Relaxed surfaces of NaKGe2O5 (P21/c)

Miller indices refer to the conventional cell with roughly a = 8.6 Å, b = 5.1 Å, c = 13.4 Å, beta = 104.0°. A slab's termination, or an adsorbate's site, needn't be the most stable one. Unless it was free, the lattice is the bulk crystal's, which may come from another functional.

A (001) slab (8 Ge, 4 K, 4 Na and 20 O atoms), relaxed in r2SCAN:
36
Lattice="5.0491 0 0 0 8.5558 0 0 0 28.4673" pbc="T T F"
K 3.7 2.688 7.826
O 1.208 2.884 8.474
Na 1.377 0.628 8.956
O 3.661 0.324 9.065
Ge 0.932 3.631 9.986
O 1.331 5.338 10.045
O 4.231 3.483 10.314
Ge 4.03 8.335 10.635
O 0.72 7.94 10.723
O 1.706 2.77 11.325
Ge 1.51 6.492 11.372
O 3.248 6.92 11.362
Ge 3.445 2.746 11.715
O 3.845 1.03 11.872
O 1.124 6.027 12.967
O 3.709 3.47 13.227
Na 3.842 5.746 13.379
K 1.154 3.471 13.983
K 3.896 0.761 14.485
Na 1.208 7.042 15.088
O 1.34 0.762 15.24
O 3.925 6.761 15.5
O 1.204 3.202 16.595
Ge 1.604 1.486 16.752
O 3.343 1.462 17.142
O 1.802 5.868 17.105
Ge 3.539 6.297 17.095
O 4.329 4.849 17.744
Ge 1.019 4.453 17.832
O 0.818 0.749 18.154
O 3.718 7.451 18.422
Ge 4.117 0.601 18.481
O 1.389 3.908 19.402
Na 3.672 3.605 19.511
O 3.841 1.349 19.993
K 1.349 1.545 20.641
